Relaxed surfaces of Tl3NbS4 (I-43m)

Miller indices refer to the conventional cell with roughly a = 7.7 Å. A slab's termination, or an adsorbate's site, needn't be the most stable one. Unless it was free, the lattice is the bulk crystal's, which may come from another functional.

A (110) slab (3 Nb, 12 S and 9 Tl atoms), relaxed in r2SCAN+rVV10 with the first 12 atoms held:
24
Lattice="6.6141 0 0 -2.2047 6.2359 0 0 0 30.9813" pbc="T T F"
S 1.444 2.042 11.954
Tl 4.409 1.559 12.79
Tl 0 4.677 12.79
S 3.648 5.16 13.626
Nb 0 0 15.491
S 2.283 0 15.491
S -0.761 2.153 15.491
Tl 2.205 3.118 15.491
S 3.648 5.16 17.355
Tl 4.409 1.559 18.191
Tl 0 4.677 18.191
S 1.444 2.042 19.027
Tl -0.391 4.216 7.858
S 1.379 1.942 8.255
Nb 2.221 3.05 10.049
S 1.337 5.157 10.009
S 4.507 3.157 10.136
Tl 6.427 0.201 10.17
Tl 6.427 0.201 20.811
S 4.507 3.157 20.846
Nb 2.221 3.05 20.932
S 1.337 5.157 20.972
S 1.379 1.942 22.727
Tl -0.391 4.216 23.123

A (110) slab (3 Nb, 12 S and 9 Tl atoms), relaxed in r2SCAN+rVV10 with the first 11 atoms held:
24
Lattice="6.6141 0 0 -2.2047 6.2359 0 0 0 30.1453" pbc="T T F"
S 1.444 2.042 11.954
Tl 4.409 1.559 12.79
Tl 0 4.677 12.79
S 3.648 5.16 13.626
Nb 0 0 15.491
S 2.283 0 15.491
S -0.761 2.153 15.491
Tl 2.205 3.118 15.491
S 3.648 5.16 17.355
Tl 4.409 1.559 18.191
Tl 0 4.677 18.191
Tl 4.063 0.846 7.729
Tl -0.556 4.113 7.729
S 1.174 1.661 8.181
S 4.345 2.852 9.806
S 1.241 5.048 9.806
Nb 2.036 2.879 9.934
Tl 4.264 6.031 10.609
S 1.549 2.191 18.891
S 4.739 3.379 20.491
S 1.607 5.594 20.491
Nb 2.448 3.462 20.632
Tl 0.332 0.469 21.106
S 1.802 2.548 22.551

A (100) slab (3 Nb, 12 S and 9 Tl atoms), relaxed in r2SCAN+rVV10 with the first 8 atoms held:
24
Lattice="7.6374 0 0 0 7.6374 0 0 0 25.0538" pbc="T T F"
S 5.137 2.5 11.209
S 2.5 5.137 11.209
Tl 0 0 12.527
Tl 3.819 0 12.527
Tl 0 3.819 12.527
Nb 3.819 3.819 12.527
S 2.5 2.5 13.845
S 5.137 5.137 13.845
S 6.301 1.336 7.491
S 1.336 6.301 7.491
Nb 0 0 8.727
Tl 3.819 0 8.726
Tl 0 3.819 8.726
Tl 3.819 3.819 8.893
S 1.352 1.352 10.031
S 6.285 6.285 10.031
S 6.285 1.352 15.023
S 1.352 6.285 15.023
Tl 3.819 3.819 16.161
Nb 0 0 16.327
Tl 3.819 0 16.327
Tl 0 3.819 16.327
S 1.336 1.336 17.563
S 6.301 6.301 17.563
